Relaxed surfaces of ZrONb3 (P4/nmm)

Miller indices refer to the conventional cell with roughly a = 3.3 Å, c = 14.8 Å. A slab's termination, or an adsorbate's site, needn't be the most stable one. Unless it was free, the lattice is the bulk crystal's, which may come from another functional.

A (001) slab (6 Nb, 2 O and 2 Zr atoms), relaxed in r2SCAN:
10
Lattice="3.26 0 0 0 3.26 0 0 0 27.9203" pbc="T T F"
O 0.815 0.815 7.532
Zr 2.445 2.445 7.95
Nb 0.815 0.815 9.849
Nb 2.445 2.445 11.442
Nb 0.815 0.815 13.104
Nb 2.445 2.445 14.816
Nb 0.815 0.815 16.478
Nb 2.445 2.445 18.071
Zr 0.815 0.815 19.97
O 2.445 2.445 20.388
